Relaxed structures: Fm-3m ZrN(100) on Pm-3m LaCd(110)

6 cells of ZrN(100) on 3 of LaCd(110), with [011] along [1-11]; the film is strained by +4.4% and −1.5% in the plane and −0.3% along its normal. The learned potential PET-MAD placed the film on the substrate, for up to three pairs of terminations. DFT then relaxed up to 6 Å on each side of the interface, with the rest of the substrate held and the rest of the film rigid, and the same atoms of each slab alone.

The interface (15 Cd, 15 La, 36 N and 36 Zr atoms), relaxed in r2SCAN+rVV10:
102
Lattice="3.9053 5.5229 0 -7.8105 5.5229 0 0 0 38.4" pbc="T T F"
La -3.907 5.519 6.687
La -0.002 5.519 6.687
La 3.904 5.519 6.687
Cd -1.95 2.761 6.854
Cd -5.855 8.284 6.854
Cd -1.95 8.284 6.854
Cd -5.855 5.526 9.337
Cd -1.95 5.526 9.337
Cd 1.956 5.526 9.337
La -0.003 2.76 9.529
La -3.908 8.283 9.529
La -0.003 8.283 9.529
La 0 0 12.209
Cd -1.953 2.761 12.209
Cd 1.953 2.761 12.209
La -3.905 5.523 12.209
La 0 5.523 12.209
Cd -1.953 8.284 12.209
Cd 1.967 5.768 14.704
Cd -1.775 5.783 14.937
La 0.004 2.962 14.992
Cd -6.108 5.618 14.976
La -3.876 3.074 15.075
La -3.996 8.284 15.082
La -3.922 5.67 17.501
La 3.357 5.036 17.558
La 0.475 6.311 17.558
Cd 1.374 2.322 17.849
Cd -1.428 3.474 17.848
Cd -1.985 8.441 17.902
N 3.249 4.762 20.245
N -3.935 5.675 20.209
N 0.595 6.588 20.249
Zr -0.992 1.551 20.297
Zr -3.624 3.343 20.252
Zr 0.931 4.275 20.296
Zr -6.191 5.237 20.271
Zr -1.678 6.116 20.272
Zr -4.247 8.007 20.251
N 1.266 2.024 20.375
N -1.325 3.803 20.374
N -1.982 8.437 20.4
N -1.009 1.528 22.518
N -3.615 3.369 22.495
N 0.947 4.3 22.518
Zr 3.23 4.762 22.528
N -6.214 5.215 22.504
Zr -3.936 5.676 22.519
N -1.658 6.135 22.504
Zr 0.614 6.589 22.529
N -4.257 7.982 22.495
Zr 1.281 1.991 22.571
Zr -1.342 3.836 22.571
Zr -1.983 8.438 22.567
Zr -1.007 1.533 24.826
N 1.271 1.994 24.826
Zr -3.61 3.374 24.826
N -1.332 3.835 24.826
Zr 0.946 4.295 24.826
N 3.224 4.755 24.826
Zr -6.214 5.215 24.826
N -3.936 5.676 24.826
Zr -1.658 6.136 24.826
N 0.62 6.596 24.826
Zr -4.261 7.977 24.826
N -1.983 8.437 24.826
N -1.007 1.533 27.11
Zr 1.271 1.994 27.11
N -3.61 3.374 27.11
Zr -1.332 3.835 27.11
N 0.946 4.295 27.11
Zr 3.224 4.755 27.11
N -6.214 5.215 27.11
Zr -3.936 5.676 27.11
N -1.658 6.136 27.11
Zr 0.62 6.596 27.11
N -4.261 7.977 27.11
Zr -1.983 8.437 27.11
Zr -1.008 1.533 29.375
N 1.272 1.992 29.41
Zr -3.611 3.374 29.375
N -1.332 3.833 29.41
Zr 0.945 4.295 29.375
N 3.224 4.754 29.41
Zr -6.215 5.215 29.375
N -3.935 5.674 29.41
Zr -1.659 6.135 29.375
N 0.621 6.594 29.41
Zr -4.262 7.976 29.375
N -1.983 8.435 29.41
Zr 1.271 1.992 31.55
Zr -1.332 3.833 31.55
Zr 3.224 4.754 31.55
Zr -3.936 5.674 31.55
Zr 0.62 6.595 31.55
Zr -1.983 8.436 31.55
N -1.006 1.532 31.729
N -3.609 3.373 31.729
N 0.947 4.294 31.729
N -6.213 5.214 31.729
N -1.657 6.135 31.729
N -4.26 7.976 31.729

The strained slab of Fm-3m ZrN(100) alone (36 N and 36 Zr atoms), relaxed in r2SCAN+rVV10:
72
Lattice="3.9053 5.5229 0 -7.8105 5.5229 0 0 0 25.6" pbc="T T F"
N 1.268 2.001 7.071
N -1.336 3.842 7.072
N 3.22 4.763 7.072
N -3.939 5.683 7.072
N 0.617 6.604 7.072
N -1.987 8.445 7.072
Zr -1.011 1.541 7.228
Zr -3.614 3.382 7.228
Zr 0.942 4.302 7.228
Zr -6.218 5.224 7.228
Zr -1.661 6.143 7.228
Zr -4.265 7.985 7.228
N -1.01 1.542 9.364
Zr 1.268 2.002 9.411
N -3.614 3.383 9.364
Zr -1.336 3.843 9.411
N 0.942 4.303 9.364
Zr 3.22 4.763 9.411
N -6.217 5.224 9.364
Zr -3.939 5.684 9.411
N -1.661 6.144 9.364
Zr 0.617 6.604 9.411
N -4.265 7.985 9.364
Zr -1.986 8.445 9.411
Zr -1.01 1.542 11.659
N 1.268 2.002 11.659
Zr -3.614 3.383 11.659
N -1.336 3.843 11.659
Zr 0.942 4.303 11.659
N 3.22 4.763 11.659
Zr -6.217 5.224 11.659
N -3.939 5.684 11.659
Zr -1.661 6.144 11.659
N 0.617 6.604 11.659
Zr -4.265 7.985 11.659
N -1.987 8.445 11.659
N -1.01 1.542 13.942
Zr 1.268 2.002 13.942
N -3.614 3.383 13.942
Zr -1.336 3.843 13.942
N 0.942 4.303 13.942
Zr 3.22 4.763 13.942
N -6.217 5.224 13.942
Zr -3.939 5.684 13.942
N -1.661 6.144 13.942
Zr 0.617 6.604 13.942
N -4.265 7.985 13.942
Zr -1.987 8.445 13.942
Zr -1.011 1.541 16.208
N 1.268 2 16.242
Zr -3.615 3.382 16.208
N -1.335 3.841 16.242
Zr 0.942 4.303 16.208
N 3.221 4.762 16.242
Zr -6.218 5.223 16.208
N -3.939 5.682 16.242
Zr -1.662 6.144 16.208
N 0.617 6.603 16.242
Zr -4.266 7.985 16.208
N -1.986 8.444 16.242
Zr 1.268 2.001 18.382
Zr -1.336 3.842 18.382
Zr 3.221 4.762 18.382
Zr -3.939 5.683 18.382
Zr 0.617 6.603 18.382
Zr -1.986 8.444 18.382
N -1.009 1.541 18.561
N -3.613 3.382 18.561
N 0.943 4.302 18.561
N -6.216 5.223 18.561
N -1.66 6.143 18.561
N -4.264 7.984 18.561
